Relaxed crystal structures

MgZr2Co2Si3 (Cmcm), relaxed in r2SCAN:
{"group": "Cmcm", "cell": {"a": 3.941, "b": 9.787, "c": 12.718}, "sites": [["Zr", "8f", 0, 0.4201, 0.1171], ["Mg", "4c", 0, 0.1306, 0.25], ["Co", "8f", 0, 0.7121, 0.0805], ["Si", "8f", 0, 0.1125, 0.0412], ["Si", "4c", 0, 0.8232, 0.25]]}

ZrCoSi (P4/nmm), relaxed in r2SCAN:
{"group": "P4/nmm", "origin": 2, "cell": {"a": 3.744, "c": 6.398}, "sites": [["Zr", "2c", 0.25, 0.25, 0.6706], ["Co", "2a", 0.75, 0.25, 0], ["Si", "2c", 0.25, 0.25, 0.2142]]}

Ca2Zr2Co3Si3 (P4/nmm), relaxed in r2SCAN:
{"group": "P4/nmm", "origin": 2, "cell": {"a": 3.776, "c": 26.569}, "sites": [["Co", "2a", 0.75, 0.25, 0], ["Co", "4f", 0.75, 0.25, 0.2389], ["Si", "2c", 0.25, 0.25, 0.051], ["Si", "2c", 0.25, 0.25, 0.8102], ["Si", "2c", 0.25, 0.25, 0.2843], ["Zr", "2c", 0.25, 0.25, 0.9207], ["Zr", "2c", 0.25, 0.25, 0.1595], ["Ca", "2c", 0.25, 0.25, 0.668], ["Ca", "2c", 0.25, 0.25, 0.4448]]}

CaZrCoSi (P4/nmm), relaxed in r2SCAN:
{"group": "P4/nmm", "origin": 2, "cell": {"a": 3.844, "c": 23.795}, "sites": [["Co", "4f", 0.75, 0.25, 0.1309], ["Zr", "2c", 0.25, 0.25, 0.0475], ["Si", "2c", 0.25, 0.25, 0.9253], ["Si", "2c", 0.25, 0.25, 0.1854], ["Zr", "2c", 0.25, 0.25, 0.7888], ["Ca", "2c", 0.25, 0.25, 0.3173], ["Ca", "2c", 0.25, 0.25, 0.5603]]}

CaZrCoSi (P4/nmm), relaxed in PBE:
{"group": "P4/nmm", "origin": 2, "cell": {"a": 3.776, "c": 24.074}, "sites": [["Co", "4f", 0.75, 0.25, 0.1333], ["Zr", "2c", 0.25, 0.25, 0.0452], ["Si", "2c", 0.25, 0.25, 0.9259], ["Si", "2c", 0.25, 0.25, 0.19], ["Zr", "2c", 0.25, 0.25, 0.782], ["Ca", "2c", 0.25, 0.25, 0.3208], ["Ca", "2c", 0.25, 0.25, 0.5591]]}

CaZrCoSi (P4/nmm), relaxed in r2SCAN:
{"group": "P4/nmm", "origin": 2, "cell": {"a": 3.855, "c": 11.879}, "sites": [["Co", "2a", 0.75, 0.25, 0], ["Si", "2c", 0.25, 0.25, 0.1104], ["Zr", "2c", 0.25, 0.25, 0.8384], ["Ca", "2c", 0.25, 0.25, 0.3746]]}

CaZrCoSi (Pmc21), relaxed in r2SCAN:
{"group": "Pmc2_1", "cell": {"a": 3.874, "b": 14.155, "c": 6.324}, "sites": [["Zr", "2a", 0, 0.2143, 0.0141], ["Zr", "2b", 0.5, 0.0308, 1.0013], ["Co", "2a", 0, 0.0937, 0.6563], ["Co", "2b", 0.5, 0.1585, 0.3218], ["Si", "2a", 0, 0.0677, 0.2939], ["Si", "2b", 0.5, 0.1767, 0.7017], ["Ca", "2a", 0, 0.3135, 0.5005], ["Ca", "2b", 0.5, 0.4165, 0.0019]]}
